Relaxed structures: I41md NbP(101) on Fm-3m K2SnCl6(111)

4 cells of NbP(101) on 2 of K2SnCl6(111), with [010] along [10-1]; the film is strained by +4.8% and +1.9% in the plane and −2.4% along its normal. The learned potential PET-MAD placed the film on the substrate, for up to three pairs of terminations. DFT then relaxed up to 6 Å on each side of the interface, with the rest of the substrate held and the rest of the film rigid, and the same atoms of each slab alone.

The interface (48 Cl, 16 K, 32 Nb, 32 P and 8 Sn atoms), relaxed in r2SCAN+rVV10:
136
Lattice="6.9867 0 0 0 12.1014 0 0 0 48" pbc="T T F"
Cl 1.737 1.013 6.79
Cl 5.242 1 6.798
Cl 3.498 4.041 6.785
Cl 1.749 7.05 6.798
Cl 5.231 7.064 6.79
Cl 0.004 10.092 6.785
K 0 4.032 7.108
K 3.493 10.082 7.108
Sn 3.495 6.048 8.154
Sn 0.001 12.099 8.154
Cl 6.984 1.97 9.613
Cl 1.79 5.059 9.611
Cl 5.206 5.066 9.611
Cl 3.491 8.02 9.613
Cl 1.713 11.117 9.611
Cl 5.284 11.109 9.611
K 3.493 2.018 9.661
K 6.986 8.069 9.661
K 0 0 12.482
Cl 3.493 0.028 12.501
Cl 1.77 3.012 12.501
Cl 5.216 3.012 12.501
Cl 0 6.078 12.501
K 3.493 6.051 12.482
Cl 1.723 9.062 12.501
Cl 5.264 9.062 12.501
Sn 3.493 2.017 13.908
Sn 0 8.068 13.908
Cl 1.77 1.022 15.315
Cl 5.216 1.022 15.315
K 0 4.034 15.334
Cl 3.493 4.006 15.315
Cl 1.723 7.073 15.315
Cl 5.264 7.073 15.315
Cl 0 10.057 15.315
K 3.493 10.085 15.334
Cl 0 2.044 18.206
K 3.493 2.017 18.186
Cl 1.723 5.029 18.206
Cl 5.264 5.029 18.206
K 0 8.068 18.186
Cl 3.493 8.095 18.206
Cl 1.77 11.079 18.206
Cl 5.216 11.079 18.206
Sn 0 4.034 19.612
Sn 3.493 10.085 19.612
K 0 0 21.039
Cl 1.723 3.039 21.019
Cl 5.264 3.039 21.019
Cl 0 6.023 21.019
K 3.493 6.051 21.039
Cl 1.77 9.09 21.019
Cl 5.216 9.09 21.019
Cl 3.493 12.074 21.019
K 3.47 10.202 23.529
Cl 0.101 10.067 23.771
Cl 2.316 7.278 23.944
Cl 5.209 0.908 24.017
K 0.067 3.628 23.997
Cl 1.726 0.934 24.115
Cl 5.695 6.319 24.48
Cl 2.959 4.119 25.187
Sn 6.901 11.916 25.483
Sn 3.653 6.481 25.917
K 0.279 8.213 26.228
Cl 4.455 9.48 26.247
K 3.505 1.508 26.572
Cl 6.412 2.653 27.071
Cl 1.192 4.813 28.74
Cl 4.608 4.781 28.751
Cl 2.857 10.836 28.794
Cl 6.385 10.791 28.786
P 1.193 1.551 29.618
P 2.874 7.64 29.584
P 6.385 7.619 29.576
P 4.607 1.553 29.658
Nb 6.398 3.332 29.991
Nb 2.887 3.312 30.096
Nb 1.139 9.367 30.137
Nb 4.63 9.37 30.108
Nb 2.887 0.208 30.939
Nb 6.394 0.213 30.875
Nb 1.148 6.254 30.871
Nb 4.626 6.257 30.854
P 1.124 3.891 31.859
P 4.662 3.894 31.858
P 2.893 9.943 31.903
P 6.374 9.954 31.897
P 1.14 0.672 32.708
P 4.644 0.672 32.705
P 2.889 6.708 32.681
P 6.381 6.71 32.674
Nb 2.892 2.51 33.164
Nb 6.385 2.512 33.161
Nb 1.141 8.547 33.171
Nb 4.635 8.549 33.169
Nb 1.141 5.32 33.968
Nb 4.638 5.32 33.967
Nb 2.891 11.373 33.991
Nb 6.383 11.376 33.987
P 1.143 2.972 35.001
P 4.636 2.972 35.001
P 2.889 9.023 35.001
P 6.383 9.023 35.001
P 2.889 5.763 35.816
P 6.383 5.763 35.816
P 1.143 11.814 35.816
P 4.636 11.814 35.816
Nb 2.892 1.559 36.281
Nb 6.385 1.559 36.281
Nb 1.145 7.61 36.281
Nb 4.638 7.61 36.281
Nb 1.145 4.386 37.113
Nb 4.638 4.386 37.113
Nb 2.891 10.437 37.113
Nb 6.385 10.437 37.113
P 1.142 2.01 38.069
P 4.635 2.01 38.069
P 2.889 8.06 38.069
P 6.382 8.06 38.069
P 2.891 4.826 39.009
P 6.384 4.826 39.009
P 1.144 10.876 39.009
P 4.638 10.876 39.009
Nb 2.889 0.688 39.446
Nb 6.383 0.688 39.446
Nb 1.143 6.739 39.446
Nb 4.636 6.739 39.446
Nb 1.145 3.343 40.062
Nb 4.638 3.343 40.062
Nb 2.892 9.394 40.062
Nb 6.385 9.394 40.062
P 1.131 1.255 41.23
P 4.624 1.255 41.23
P 2.878 7.305 41.23
P 6.371 7.305 41.23

The strained slab of I41md NbP(101) alone (32 Nb and 32 P atoms), relaxed in r2SCAN+rVV10:
64
Lattice="6.9867 0 0 0 12.1014 0 0 0 25.6" pbc="T T F"
P 1.141 1.607 7.003
P 4.635 1.607 7.003
P 2.888 7.657 7.003
P 6.381 7.657 7.003
Nb 2.889 3.322 7.492
Nb 6.382 3.322 7.492
Nb 1.142 9.373 7.492
Nb 4.635 9.373 7.492
Nb 2.888 0.262 8.219
Nb 6.381 0.262 8.219
Nb 1.141 6.313 8.219
Nb 4.635 6.313 8.219
P 1.141 3.952 9.189
P 4.635 3.952 9.189
P 2.888 10.002 9.189
P 6.381 10.002 9.189
P 1.141 0.672 10.052
P 4.635 0.672 10.052
P 2.888 6.723 10.052
P 6.381 6.723 10.052
Nb 2.888 2.528 10.5
Nb 6.381 2.528 10.5
Nb 1.141 8.578 10.5
Nb 4.634 8.578 10.5
Nb 1.141 5.319 11.319
Nb 4.634 5.319 11.319
Nb 2.888 11.37 11.319
Nb 6.381 11.37 11.319
P 1.14 2.979 12.345
P 4.633 2.979 12.345
P 2.887 9.03 12.345
P 6.38 9.03 12.345
P 2.886 5.77 13.16
P 6.38 5.77 13.16
P 1.14 11.821 13.16
P 4.633 11.821 13.16
Nb 2.889 1.566 13.625
Nb 6.382 1.566 13.625
Nb 1.142 7.616 13.625
Nb 4.636 7.616 13.625
Nb 1.142 4.393 14.457
Nb 4.635 4.393 14.457
Nb 2.889 10.443 14.457
Nb 6.382 10.443 14.457
P 1.139 2.017 15.413
P 4.632 2.017 15.413
P 2.886 8.067 15.413
P 6.379 8.067 15.413
P 2.888 4.832 16.353
P 6.382 4.832 16.353
P 1.141 10.883 16.353
P 4.635 10.883 16.353
Nb 2.886 0.695 16.79
Nb 6.38 0.695 16.79
Nb 1.14 6.746 16.79
Nb 4.633 6.746 16.79
Nb 1.142 3.349 17.406
Nb 4.635 3.349 17.406
Nb 2.889 9.4 17.406
Nb 6.382 9.4 17.406
P 1.128 1.261 18.574
P 4.622 1.261 18.574
P 2.875 7.312 18.574
P 6.368 7.312 18.574
